Trigonal BaRa2Al3Si3H3 from first principles

This crystal was built from RaAlSiH (P3m1; itself a constructed crystal) by replacing 33.3% of the Ra by Ba in an ordered pattern.

VASP relaxed the cell in HSE06, with PBE PAW potentials (H, Al, Si, Ba_sv_GW, Ra_sv), a 520 eV cutoff, Gaussian smearing of 0.02 eV, 25% exact exchange screened at 0.2 1/Å, and energies, forces and stresses corrected to twice the k-points along each axis by r2SCAN's change. A copy was also relaxed with r2SCAN (VASP).

Computing times, on virtual CPUs of a shared Intel Xeon server
Method | k-points | One run
HSE06 (VASP) | 2×2×2 | 4.9 min on 1 CPU
r2SCAN (VASP) | 4×4×4 | 5.2 min on 1 CPU
SCAN (VASP) | 4×4×4 | 11 min on 1 CPU
HLE17 (VASP) | 4×4×4 | 35 min on 1 CPU
SCAN0 (VASP) | 2×2×2 | 2.6 min on 2 CPUs
HSE06+BSE (VASP) | 5×5×5 | 38 min on 16 CPUs
One run is the wall time to compute the 12-atom cell from scratch, at fixed geometry with those k-points, plus any analysis of its bands, orbitals and charges, which differs between methods. Semilocal runs correct the energies, forces and stresses of HSE06 (VASP) for a coarse k-mesh, and a single run's time leaves them out. The time of a method with +BSE in its name includes its semilocal bands and screening, but not the run whose gap it borrows.

Spin-orbit coupling is left out of the properties listed below, though the crystal holds Ra. Optical values are for the mean permittivity over polarisations, from direct transitions, broadened by 0.1 eV or more, and lack excitons, local fields and phonons. They have a k-mesh of their own (6×6×6), which can leave them a few per cent off. For HSE06 they come from its own bands, often on a coarser mesh. The onset of absorption is not the band gap. In tests on known crystals, it was typically 23% too low in PBEsol and 8% too low in r2SCAN, but 9% too high with the hybrid HSE06. The HSE06 k-mesh is coarse, which can put its gap about 0.1 eV off.

data_BaRa2Al3Si3H3
_symmetry_space_group_name_H-M 'R3'
_symmetry_Int_Tables_number 146
_cell_length_a 7.512
_cell_length_b 7.512
_cell_length_c 16.081
_cell_angle_alpha 90
_cell_angle_beta 90
_cell_angle_gamma 120
loop_
_atom_site_label
_atom_site_fract_x
_atom_site_fract_y
_atom_site_fract_z
H1 0.001 0.3274 0.0508
Al1 0.0002 0.3316 0.1581
Si1 0.6656 0.0011 0.1845
Ba1 0 0 0.0047
Ra1 0 0 0.3366
Ra2 0 0 0.6703

At 0 K, the machine-learned potential PET-MAD-S 1.6 finds no imaginary vibration at the zone centre.

Property | Method and value
Band gap (eV) | HSE06 gives 1.27, r2SCAN gives 1.02
Formation energy (eV/atom) | HSE06 gives −0.442, r2SCAN gives −0.478
Volume per atom (Å³) | HSE06 gives 21.83, r2SCAN gives 22.09
Onset of strong absorption (10 per μm), in eV | HSE06 gives 1.80, r2SCAN gives 1.53

In HSE06 the gap is indirect; the valence edge is mainly Si p and Al p. SCAN0 typically makes a semiconductor's gap 0.7 eV too wide. The hybrid SCAN0 in the program VASP disagrees on the band gap, giving 2.00 eV. PBEsol in the program VASP disagrees on the band gap, giving 0.70 eV.